Relaxed structures: P63/mmc MoSe2(0001) on P63/mmc K3As(0001)

3 cells of MoSe2(0001) on 1 of K3As(0001), with [01-10] along [11-20]; the film is strained by +0.4% and +0.4% in the plane and +0.2% along its normal. The learned potential PET-MAD placed the film on the substrate, for up to three pairs of terminations. DFT then relaxed up to 6 Å on each side of the interface, with the rest of the substrate held and the rest of the film rigid, and the same atoms of each slab alone.

The interface (5 As, 15 K, 12 Mo and 24 Se atoms), relaxed in r2SCAN+rVV10:
56
Lattice="5.7547 0 0 -2.8774 4.9838 0 0 0 64" pbc="T T F"
K 0.006 3.327 7.123
K 0.006 0.001 8.881
As 2.871 1.655 8.876
K -0.001 3.322 10.621
K 2.877 1.661 12.306
K 0 0 14.015
As 0 3.322 14.015
K 2.877 1.661 15.724
K 0 3.322 17.39
K 0 0 19.1
As 2.877 1.661 19.1
K 0 3.322 20.809
K 2.877 1.661 22.476
K 0 0 24.184
As 0 3.322 24.184
K 2.877 1.661 25.894
K 0.005 3.316 27.613
As 2.879 1.646 29.235
K 2.877 4.968 29.657
K -0.01 3.294 31.122
Se 4.772 1.581 33.868
Se 1.91 3.249 33.871
Se -0.983 4.921 33.873
Mo 0.938 1.591 35.524
Mo 3.819 3.249 35.524
Mo 0.941 4.91 35.524
Se 4.775 1.587 37.179
Se 1.901 3.249 37.178
Se -0.978 4.913 37.177
Se 0.946 1.582 40.394
Se 3.823 3.243 40.394
Se 0.946 4.904 40.394
Mo 4.782 1.582 42.05
Mo 1.904 3.243 42.05
Mo -0.973 4.904 42.05
Se 0.945 1.582 43.706
Se 3.822 3.243 43.706
Se 0.945 4.905 43.706
Se 4.784 1.579 46.965
Se 1.906 3.24 46.965
Se -0.971 4.902 46.965
Mo 0.948 1.579 48.62
Mo 3.825 3.24 48.62
Mo 0.948 4.901 48.62
Se 4.784 1.578 50.276
Se 1.907 3.239 50.276
Se -0.97 4.9 50.276
Se 0.954 1.582 53.573
Se 3.831 3.243 53.573
Se 0.954 4.904 53.573
Mo 4.79 1.582 55.218
Mo 1.912 3.244 55.218
Mo -0.965 4.905 55.218
Se 0.955 1.583 56.869
Se 3.832 3.244 56.869
Se 0.955 4.906 56.869

The strained slab of P63/mmc MoSe2(0001) alone (12 Mo and 24 Se atoms), relaxed in r2SCAN+rVV10:
36
Lattice="5.7547 0 0 -2.8774 4.9838 0 0 0 38.4" pbc="T T F"
Se 4.792 1.565 7.688
Se 1.914 3.226 7.688
Se -0.963 4.887 7.688
Mo 0.956 1.565 9.34
Mo 3.833 3.226 9.34
Mo 0.955 4.887 9.34
Se 4.792 1.565 10.993
Se 1.915 3.226 10.993
Se -0.963 4.887 10.993
Se 0.951 1.566 14.252
Se 3.829 3.228 14.252
Se 0.951 4.889 14.252
Mo 4.787 1.566 15.908
Mo 1.909 3.227 15.908
Mo -0.968 4.889 15.908
Se 0.95 1.567 17.564
Se 3.828 3.228 17.564
Se 0.95 4.889 17.564
Se 4.789 1.564 20.824
Se 1.911 3.225 20.824
Se -0.966 4.886 20.824
Mo 0.953 1.563 22.478
Mo 3.83 3.224 22.478
Mo 0.953 4.886 22.478
Se 4.79 1.562 24.134
Se 1.912 3.224 24.134
Se -0.965 4.885 24.134
Se 0.959 1.566 27.431
Se 3.837 3.228 27.431
Se 0.959 4.889 27.431
Mo 4.795 1.567 29.076
Mo 1.918 3.228 29.076
Mo -0.96 4.889 29.076
Se 0.96 1.568 30.727
Se 3.837 3.229 30.727
Se 0.96 4.89 30.727
